Relaxed structures from a DFT study of a free-standing (101) film of 10 cation layers cut from rutile (P42/mnm) TiO2; bare

They can include metastable forms, forms that only their symmetry keeps from distorting, and reference structures, such as a clean host or a free molecule. Many lattices were held, and may come from another functional. Learned potentials proposed many of the starting structures, and made any amorphous part.

A film (40 O and 20 Ti atoms), relaxed in r2SCAN+rVV10:
60
Lattice="4.5839 0 0 0 5.4515 0 0 0 37.8" pbc="T T F"
O 3.616 1.001 7.018
O 3.278 3.727 7.014
Ti 4.365 2.437 7.814
Ti 2.527 5.161 7.815
O 1.395 1.378 8.463
O 0.914 4.104 8.465
O 3.677 2.576 9.493
O 3.213 5.3 9.494
Ti 2.174 1.45 10.166
Ti 0.133 4.175 10.167
O 0.901 0.246 10.97
O 1.403 2.971 10.972
O 3.184 1.444 11.931
O 3.707 4.169 11.934
Ti 4.523 0.234 12.721
Ti 2.363 2.958 12.724
O 0.902 1.831 13.452
O 1.404 4.558 13.451
O 3.689 0.327 14.427
O 3.198 3.052 14.428
Ti 0.05 1.89 15.163
Ti 2.253 4.617 15.161
O 1.4 0.706 15.935
O 0.901 3.432 15.933
O 3.694 1.92 16.903
O 3.193 4.646 16.902
Ti 2.33 0.734 17.673
Ti 4.555 3.461 17.671
O 1.4 2.3 18.414
O 0.903 5.025 18.414
O 3.193 0.794 19.387
O 3.69 3.521 19.387
Ti 2.262 2.363 20.128
Ti 0.038 5.087 20.129
O 0.899 1.175 20.897
O 1.4 3.9 20.899
O 3.193 2.389 21.866
O 3.691 5.114 21.867
Ti 4.542 1.206 22.637
Ti 2.341 3.93 22.639
O 1.395 0.043 23.373
O 0.905 2.767 23.373
O 3.69 1.264 24.349
O 3.19 3.989 24.35
Ti 2.229 0.136 25.077
Ti 0.07 2.86 25.079
O 1.409 1.65 25.869
O 0.887 4.377 25.867
O 3.19 0.123 26.829
O 3.692 2.848 26.831
Ti 2.42 1.644 27.634
Ti 4.461 4.371 27.633
O 0.917 0.518 28.307
O 1.381 3.245 28.306
O 3.198 1.716 29.338
O 3.68 4.442 29.336
Ti 0.229 0.656 29.986
Ti 2.066 3.383 29.985
O 0.977 2.093 30.782
O 1.317 4.818 30.786

A film (40 O and 20 Ti atoms), relaxed in r2SCAN+rVV10:
60
Lattice="4.5839 0 0 0 5.4515 0 0 0 37.9" pbc="T T F"
O 3.422 0.076 7.014
O 3.416 2.801 7.015
Ti 4.051 1.444 8.039
Ti 2.789 4.17 8.04
O 1.221 1.483 8.642
O 1.036 4.209 8.642
O 3.392 0.093 9.493
O 3.45 2.819 9.493
Ti 2.107 1.37 10.265
Ti 0.15 4.094 10.267
O 0.951 0.202 11.112
O 1.309 2.928 11.113
O 3.207 1.489 12.001
O 3.638 4.214 12.003
Ti 4.489 0.233 12.819
Ti 2.35 2.956 12.823
O 0.902 1.816 13.563
O 1.361 4.542 13.562
O 3.654 0.337 14.516
O 3.19 3.062 14.516
Ti 0.037 1.887 15.26
Ti 2.223 4.615 15.257
O 1.373 0.698 16.038
O 0.887 3.423 16.037
O 3.671 1.919 17
O 3.177 4.645 16.998
Ti 2.314 0.724 17.775
Ti 4.531 3.452 17.772
O 1.378 2.294 18.515
O 0.886 5.019 18.515
O 3.176 0.79 19.486
O 3.669 3.517 19.486
Ti 2.24 2.356 20.226
Ti 0.021 5.08 20.229
O 0.881 1.169 20.997
O 1.381 3.894 20.999
O 3.175 2.383 21.965
O 3.673 5.109 21.967
Ti 4.523 1.2 22.737
Ti 2.324 3.923 22.739
O 1.377 0.037 23.473
O 0.887 2.761 23.473
O 3.673 1.258 24.449
O 3.172 3.983 24.449
Ti 2.211 0.127 25.176
Ti 0.054 2.851 25.179
O 1.391 1.645 25.969
O 0.869 4.371 25.966
O 3.173 0.118 26.928
O 3.675 2.843 26.93
Ti 2.403 1.638 27.734
Ti 4.443 4.366 27.733
O 0.9 0.513 28.407
O 1.363 3.24 28.406
O 3.181 1.712 29.437
O 3.662 4.438 29.435
Ti 0.212 0.651 30.086
Ti 2.048 3.378 30.085
O 0.959 2.089 30.882
O 1.3 4.814 30.886

A film (40 O and 20 Ti atoms), relaxed in r2SCAN+rVV10:
60
Lattice="4.5839 0 0 0 5.4515 0 0 0 38" pbc="T T F"
O 3.435 0.087 7.012
O 3.428 2.812 7.013
Ti 4.063 1.455 8.037
Ti 2.801 4.181 8.038
O 1.233 1.494 8.64
O 1.048 4.22 8.64
O 3.404 0.104 9.491
O 3.462 2.83 9.491
Ti 2.118 1.38 10.263
Ti 0.162 4.104 10.264
O 0.962 0.213 11.11
O 1.321 2.938 11.111
O 3.219 1.498 11.999
O 3.649 4.223 12.001
Ti 4.499 0.241 12.817
Ti 2.361 2.965 12.823
O 0.913 1.825 13.561
O 1.372 4.551 13.56
O 3.665 0.345 14.514
O 3.2 3.07 14.515
Ti 0.049 1.895 15.258
Ti 2.232 4.624 15.256
O 1.384 0.705 16.038
O 0.898 3.431 16.036
O 3.68 1.925 16.999
O 3.187 4.651 16.996
Ti 2.327 0.732 17.775
Ti 4.539 3.46 17.772
O 1.387 2.298 18.515
O 0.897 5.023 18.515
O 3.187 0.797 19.485
O 3.678 3.523 19.485
Ti 2.247 2.363 20.226
Ti 0.035 5.086 20.228
O 0.895 1.17 21.002
O 1.387 3.896 21.004
O 3.191 2.391 21.962
O 3.677 5.116 21.964
Ti 4.525 1.202 22.742
Ti 2.343 3.925 22.745
O 1.374 0.026 23.485
O 0.91 2.751 23.486
O 3.661 1.272 24.439
O 3.203 3.996 24.44
Ti 2.214 0.132 25.178
Ti 0.076 2.855 25.183
O 1.356 1.598 26.001
O 0.926 4.324 25.999
O 3.254 0.158 26.889
O 3.613 2.884 26.889
Ti 2.456 1.717 27.737
Ti 4.413 4.444 27.736
O 1.112 0.267 28.509
O 1.171 2.992 28.509
O 3.342 1.602 29.36
O 3.527 4.328 29.36
Ti 0.512 1.641 29.963
Ti 1.773 4.366 29.962
O 1.146 0.283 30.987
O 1.14 3.009 30.988
